Relaxed surfaces of YAlO3 (Pnma)

Miller indices refer to the conventional cell with roughly a = 5.3 Å, b = 7.4 Å, c = 5.2 Å. A slab's termination, or an adsorbate's site, needn't be the most stable one. Unless it was free, the lattice is the bulk crystal's, which may come from another functional.

A (100) slab (12 Al, 36 O and 12 Y atoms), relaxed in r2SCAN with the first 24 atoms held:
60
Lattice="5.18 0 0 0 7.3776 0 0 0 30.8149" pbc="T T F"
O 4.111 0.327 12.513
O 4.111 3.362 12.513
O 1.521 4.016 12.976
O 1.521 7.051 12.976
Y 2.653 1.844 13.795
O 4.745 5.533 13.96
Al 0 0 14.076
Al 0 3.689 14.076
O 0.435 1.844 14.192
Y 2.527 5.533 14.357
O 3.659 0.327 15.176
O 3.659 3.362 15.176
O 1.069 4.016 15.639
O 1.069 7.051 15.639
Y 5.117 1.844 16.458
O 3.025 5.533 16.623
Al 2.59 0 16.739
Al 2.59 3.689 16.739
O 2.155 1.844 16.855
Y 0.063 5.533 17.02
O 4.111 0.327 17.839
O 4.111 3.362 17.839
O 1.521 4.016 18.301
O 1.521 7.051 18.301
O 1.659 3.807 7.842
O 1.659 7.259 7.842
Y 2.455 1.844 8.488
O 4.767 5.533 8.548
O 0.229 1.844 8.763
Al 0.141 3.787 8.841
Al 0.141 7.28 8.841
Y 2.576 5.533 8.894
O 3.689 0.295 9.784
O 3.689 3.393 9.784
O 1.051 3.995 10.394
O 1.051 7.071 10.394
Y 5.073 1.844 11.097
O 3.034 5.533 11.273
Al 2.603 3.71 11.395
Al 2.603 7.356 11.395
O 2.18 1.844 11.46
Y 0.058 5.533 11.728
Y 2.648 1.844 19.087
Al 0.013 0.021 19.42
Al 0.013 3.667 19.42
O 4.77 5.533 19.355
O 0.444 1.844 19.542
Y 2.483 5.533 19.717
O 3.641 0.306 20.42
O 3.641 3.382 20.42
O 1.099 3.984 21.031
O 1.099 7.082 21.031
Y 5.166 1.844 21.921
Al 2.731 0.098 21.974
Al 2.731 3.591 21.974
O 2.819 5.533 22.051
O 2.177 1.844 22.267
Y 5.045 5.533 22.327
O 4.249 0.118 22.973
O 4.249 3.57 22.973

A (121) slab (24 Al, 72 O and 24 Y atoms), relaxed in r2SCAN with the first 48 atoms held:
120
Lattice="7.4294 0 0 -0.2061 10.4682 0 0 0 30.6759" pbc="T T F"
O 4.038 4.144 12.444
O 7.261 1.017 12.49
O 0.375 6.252 12.488
O 4.101 9.263 12.558
O 7.146 3.701 12.884
O 4.193 1.479 12.952
O 3.443 6.712 12.954
O 7.209 8.82 12.998
O 1.849 10.398 13.57
Y 5.378 7.889 13.923
Y 1.751 7.953 13.86
O 1.968 4.705 14.025
Al 0.103 5.165 14.029
Al 3.818 5.165 14.029
O 5.667 5.625 14.034
Al 0 10.399 14.029
Al 3.715 10.399 14.029
Y 2.257 2.441 14.136
Y 5.885 2.377 14.199
O 5.58 10.4 14.489
O 0.427 1.509 15.061
O 4.193 3.618 15.105
O 3.443 8.851 15.107
O 0.49 6.629 15.175
O 3.534 1.067 15.501
O 7.261 4.077 15.571
O 3.597 6.186 15.615
O 0.375 9.313 15.569
O 5.667 7.764 16.187
Y 1.767 5.255 16.54
Y 5.569 5.319 16.477
O 5.786 2.071 16.642
Al 0.206 2.531 16.646
Al 3.921 2.531 16.646
Al 0.103 7.765 16.646
Al 3.818 7.765 16.646
O 2.055 2.99 16.651
Y 2.067 10.211 16.816
Y 5.869 10.274 16.753
O 1.968 7.766 17.106
O 0.581 0.984 17.722
O 7.261 6.216 17.724
O 4.038 9.343 17.678
O 4.307 3.995 17.792
O 7.146 8.9 18.118
O 3.649 1.443 18.188
O -0.014 3.552 18.232
O 4.193 6.679 18.186
O 3.649 1.658 7.832
O 7.315 3.474 7.863
O 3.798 6.892 7.88
O -0.166 8.687 7.862
O 1.884 5.089 8.385
Y 1.873 2.718 8.606
Y 5.504 2.62 8.688
O 5.746 0.326 8.792
Y 1.932 7.785 8.759
O 1.834 10.074 8.773
Al -0.086 10.181 8.845
Al 3.801 0.16 8.86
Al 0.103 4.985 8.875
Al 3.643 5.393 8.893
Y 5.634 7.659 8.858
O 5.584 5.191 9.027
O 0.19 6.672 9.749
O 3.546 3.699 9.8
O 3.977 8.952 9.802
O 0.499 1.393 9.854
O 3.625 1.017 10.448
O 0.344 4.096 10.43
O 3.308 6.348 10.368
O 7.105 9.328 10.43
O 5.688 2.549 10.947
Y 1.777 0.05 11.309
Y 5.588 0.094 11.253
Al 0.109 2.548 11.415
Al 3.847 2.578 11.417
O 5.578 7.339 11.376
Al -0.001 7.772 11.396
Al 3.697 7.819 11.384
O 1.843 8.256 11.397
Y 5.857 5.084 11.481
Y 2.058 5.019 11.61
O 1.98 2.571 11.843
O 2.044 5.125 18.833
Y 1.966 2.676 19.066
Y 5.596 2.611 19.195
O 5.875 0.356 19.3
Al 0.177 5.117 19.259
Al 3.915 5.148 19.261
O 1.975 9.908 19.279
Al 0.12 10.344 19.292
Al 3.819 10.391 19.28
Y 2.247 7.646 19.367
Y 5.865 7.601 19.423
O 5.765 5.147 19.729
O 3.679 3.6 20.245
O 0.399 6.679 20.228
O 4.142 8.835 20.246
O 0.715 1.348 20.308
O 3.525 6.303 20.821
O 3.833 1.024 20.927
O 0.477 3.997 20.876
O -0.16 9.212 20.874
O 5.869 2.505 21.648
Y 5.819 0.037 21.818
Al 0.381 2.302 21.782
Al 3.921 2.71 21.801
Al 0.222 7.536 21.816
Al 3.903 7.983 21.831
O 5.707 7.369 21.884
O 1.984 8.09 21.903
Y 1.886 10.378 21.917
Y 5.95 5.075 21.988
Y 2.151 4.978 22.07
O 2.14 2.607 22.291
O 0.226 0.803 22.796
O 4.138 4.222 22.813
O 0.375 6.037 22.844
O 3.983 9.477 22.814
